Relaxed surfaces of TiZnPt2 (Pmmn)

Miller indices refer to the conventional cell with roughly a = 5.6 Å, b = 4.5 Å, c = 4.7 Å. A slab's termination, or an adsorbate's site, needn't be the most stable one. Unless it was free, the lattice is the bulk crystal's, which may come from another functional.

A (001) slab (12 Pt, 6 Ti and 6 Zn atoms), relaxed in r2SCAN:
24
Lattice="4.541 0 0 0 5.5499 0 0 0 26.9423" pbc="T T F"
Pt 0 1.375 7.448
Pt 0 4.175 7.448
Zn 2.27 0 7.583
Ti 2.27 2.775 8.046
Ti 0 0 9.553
Zn 0 2.775 9.753
Pt 2.27 1.374 10.232
Pt 2.27 4.176 10.232
Pt 0 1.378 12.035
Pt 0 4.172 12.035
Zn 2.27 0 12.593
Ti 2.27 2.775 12.641
Ti 0 0 14.301
Zn 0 2.775 14.35
Pt 2.27 1.397 14.908
Pt 2.27 4.153 14.908
Pt 0 1.401 16.71
Pt 0 4.149 16.71
Zn 2.27 0 17.19
Ti 2.27 2.775 17.39
Ti 0 0 18.896
Zn 0 2.775 19.36
Pt 2.27 1.4 19.494
Pt 2.27 4.149 19.494

A (010) slab (12 Pt, 6 Ti and 6 Zn atoms), relaxed in r2SCAN:
24
Lattice="4.6729 0 0 0 5.5499 0 0 0 26.0524" pbc="T T F"
Zn 1.198 0 7.2
Pt 3.524 1.355 7.386
Pt 3.524 4.195 7.386
Ti 1.229 2.775 7.499
Ti 3.078 0 9.56
Pt 0.845 1.372 9.647
Zn 3.185 2.775 9.591
Pt 0.845 4.178 9.647
Zn 1.437 0 11.943
Pt 3.764 1.381 11.87
Ti 1.497 2.775 11.898
Pt 3.764 4.169 11.87
Zn 3.236 2.775 14.109
Ti 3.176 0 14.154
Pt 0.909 1.394 14.182
Pt 0.909 4.156 14.182
Pt 3.828 1.403 16.406
Pt 3.828 4.147 16.406
Zn 1.487 0 16.461
Ti 1.595 2.775 16.493
Ti 3.444 0 18.553
Pt 1.149 1.42 18.667
Pt 1.149 4.13 18.667
Zn 3.475 2.775 18.852

A (102) slab (20 Pt, 10 Ti and 10 Zn atoms), relaxed in r2SCAN:
40
Lattice="4.541 0 0 0 12.0432 0 0 0 26.0344" pbc="T T F"
Zn 2.27 0.6 7.361
Pt 0 11.295 7.666
Pt 0 8.611 8.562
Ti 2.27 10.074 8.605
Ti 0 1.342 8.996
Pt 2.27 2.653 9.066
Zn 2.27 7.355 9.098
Pt 0 6.081 9.545
Pt 2.27 0.147 10.105
Zn 0 10.776 10.211
Pt 0 3.53 10.57
Ti 2.27 4.986 10.55
Ti 0 8.124 11.029
Pt 2.27 9.633 11.149
Pt 0 0.933 11.699
Zn 2.27 2.401 11.662
Zn 0 5.646 12.217
Pt 2.27 7.117 12.168
Pt 0 10.372 12.847
Ti 2.27 11.876 12.795
Ti 0 3.049 13.239
Pt 2.27 4.553 13.188
Zn 2.27 9.279 13.818
Pt 0 7.808 13.866
Pt 2.27 1.948 14.335
Zn 0 0.481 14.372
Pt 0 5.292 14.886
Ti 2.27 6.801 15.005
Ti 0 9.939 15.484
Pt 2.27 11.395 15.464
Zn 2.27 4.149 15.824
Pt 0 2.735 15.929
Pt 2.27 8.844 16.489
Zn 0 7.57 16.937
Pt 0 0.229 16.969
Ti 2.27 1.54 17.039
Ti 0 4.851 17.429
Pt 2.27 6.314 17.472
Pt 2.27 3.63 18.369
Zn 0 2.282 18.673
